Relaxed crystal structures

In4As3S (I-42m), relaxed in r2SCAN+rVV10:
{"group": "I-42m", "cell": {"a": 6.127, "c": 12.21}, "sites": [["In", "8i", 0.2497, 0.2497, 0.3751], ["As", "2a", 0, 0, 0], ["As", "4d", 0, 0.5, 0.25], ["S", "2b", 0, 0, 0.5]]}

KLiIn2S4 (I-42m), relaxed in r2SCAN+rVV10:
{"group": "I-42m", "cell": {"a": 5.698, "c": 13.089}, "sites": [["Li", "2a", 0, 0, 0], ["K", "2b", 0, 0, 0.5], ["In", "4d", 0, 0.5, 0.25], ["S", "8i", 0.2178, 0.2178, 0.1405]]}

AgAuIn2S4 (I-42m), relaxed in r2SCAN+rVV10:
{"group": "I-42m", "cell": {"a": 5.676, "c": 11.92}, "sites": [["Au", "2a", 0, 0, 0], ["Ag", "2b", 0, 0, 0.5], ["In", "4d", 0, 0.5, 0.25], ["S", "8i", 0.2478, 0.2478, 0.1273]]}

LiAgIn2S4 (I-42m), relaxed in r2SCAN+rVV10:
{"group": "I-42m", "cell": {"a": 5.626, "c": 11.745}, "sites": [["Li", "2a", 0, 0, 0], ["Ag", "2b", 0, 0, 0.5], ["In", "4d", 0, 0.5, 0.25], ["S", "8i", 0.2394, 0.2394, 0.1247]]}

AgAuIn2Te4 (I-42m), relaxed in r2SCAN+rVV10:
{"group": "I-42m", "cell": {"a": 6.4, "c": 12.96}, "sites": [["Au", "2a", 0, 0, 0], ["Ag", "2b", 0, 0, 0.5], ["In", "4d", 0, 0.5, 0.25], ["Te", "8i", 0.2475, 0.2475, 0.1194]]}

HgTlIn2P4 (I-42m), relaxed in r2SCAN+rVV10:
{"group": "I-42m", "cell": {"a": 5.861, "c": 11.935}, "sites": [["Hg", "2a", 0, 0, 0], ["Tl", "2b", 0, 0, 0.5], ["In", "4d", 0, 0.5, 0.25], ["P", "8i", 0.2453, 0.2453, 0.1262]]}

CaIn2AlH4 (I-42m), relaxed in r2SCAN+rVV10:
{"group": "I-42m", "cell": {"a": 4.727, "c": 11.323}, "sites": [["Al", "2a", 0, 0, 0], ["Ca", "2b", 0, 0, 0.5], ["In", "4d", 0, 0.5, 0.25], ["H", "8i", 0.2034, 0.2034, 0.0802]]}

KAgIn2S4 (I-42m), relaxed in PBEsol:
{"group": "I-42m", "cell": {"a": 5.682, "c": 13.235}, "sites": [["Ag", "2a", 0, 0, 0], ["K", "2b", 0, 0, 0.5], ["In", "4d", 0, 0.5, 0.25], ["S", "8i", 0.2195, 0.2195, 0.1409]]}

KAgIn2S4 (I-42m), relaxed in r2SCAN+rVV10:
{"group": "I-42m", "cell": {"a": 5.66, "c": 13.468}, "sites": [["Ag", "2a", 0, 0, 0], ["K", "2b", 0, 0, 0.5], ["In", "4d", 0, 0.5, 0.25], ["S", "8i", 0.2227, 0.2227, 0.1422]]}

KCuIn2S4 (I-42m), relaxed in r2SCAN+rVV10:
{"group": "I-42m", "cell": {"a": 5.823, "c": 11.91}, "sites": [["Cu", "2a", 0, 0, 0], ["K", "2b", 0, 0, 0.5], ["In", "4d", 0, 0.5, 0.25], ["S", "8i", 0.2064, 0.2064, 0.1339]]}

KCuIn2S4 (I-42m), relaxed in PBEsol:
{"group": "I-42m", "cell": {"a": 5.823, "c": 11.827}, "sites": [["Cu", "2a", 0, 0, 0], ["K", "2b", 0, 0, 0.5], ["In", "4d", 0, 0.5, 0.25], ["S", "8i", 0.2049, 0.2049, 0.1329]]}

TlCuIn2S4 (I-42m), relaxed in PBEsol:
{"group": "I-42m", "cell": {"a": 5.839, "c": 11.789}, "sites": [["Cu", "2a", 0, 0, 0], ["Tl", "2b", 0, 0, 0.5], ["In", "4d", 0, 0.5, 0.25], ["S", "8i", 0.2038, 0.2038, 0.1332]]}

NaCuIn2S4 (I-42m), relaxed in PBEsol:
{"group": "I-42m", "cell": {"a": 5.683, "c": 11.534}, "sites": [["Cu", "2a", 0, 0, 0], ["Na", "2b", 0, 0, 0.5], ["In", "4d", 0, 0.5, 0.25], ["S", "8i", 0.2222, 0.2222, 0.1236]]}

KCuIn2Se4 (I-42m), relaxed in r2SCAN+rVV10:
{"group": "I-42m", "cell": {"a": 6.096, "c": 12.483}, "sites": [["Cu", "2a", 0, 0, 0], ["K", "2b", 0, 0, 0.5], ["In", "4d", 0, 0.5, 0.25], ["Se", "8i", 0.2085, 0.2085, 0.1322]]}

NaAuIn2S4 (I-42m), relaxed in PBEsol:
{"group": "I-42m", "cell": {"a": 5.62, "c": 12.548}, "sites": [["Au", "2a", 0, 0, 0], ["Na", "2b", 0, 0, 0.5], ["In", "4d", 0, 0.5, 0.25], ["S", "8i", 0.2349, 0.2349, 0.1318]]}

NaCuIn2S4 (I-42m), relaxed in r2SCAN+rVV10:
{"group": "I-42m", "cell": {"a": 5.676, "c": 11.575}, "sites": [["Cu", "2a", 0, 0, 0], ["Na", "2b", 0, 0, 0.5], ["In", "4d", 0, 0.5, 0.25], ["S", "8i", 0.2247, 0.2247, 0.1241]]}

KAgIn2S4 (I-4), relaxed in r2SCAN+rVV10:
{"group": "I-4", "cell": {"a": 6.784, "c": 8.733}, "sites": [["K", "2a", 0, 0, 0], ["In", "2b", 0, 0, 0.5], ["Ag", "2c", 0, 0.5, 0.25], ["In", "2d", 0, 0.5, 0.75], ["S", "8g", 0.2938, 0.2785, 0.1528]]}

KAgIn2S4 (Pma2), relaxed in r2SCAN+rVV10:
{"group": "Pma2", "cell": {"a": 13.895, "b": 5.671, "c": 5.69}, "sites": [["Ag", "2a", 0, 0, 0], ["In", "2a", 0, 0, 0.5038], ["In", "2b", 0, 0.5, -0.0124], ["K", "2c", 0.25, 0.7837, 0.2198], ["S", "4d", 0.1081, 0.2643, 0.2619], ["S", "4d", 0.1122, 0.7386, 0.7361]]}
